Relaxed crystal structures

Li2BeSiS4 (I-42m), relaxed in r2SCAN:
{"group": "I-42m", "cell": {"a": 4.976, "c": 11.358}, "sites": [["Li", "4d", 0, 0.5, 0.25], ["Be", "2a", 0, 0, 0], ["Si", "2b", 0, 0, 0.5], ["S", "8i", 0.2489, 0.2489, 0.3911]]}

Li2BeSiS4 (P-42m), relaxed in r2SCAN:
{"group": "P-42m", "cell": {"a": 4.972, "c": 5.687}, "sites": [["Si", "1a", 0, 0, 0], ["Be", "1d", 0.5, 0.5, 0], ["Li", "2f", 0.5, 0, 0.5], ["S", "4n", 0.2497, 0.2497, 0.2173]]}
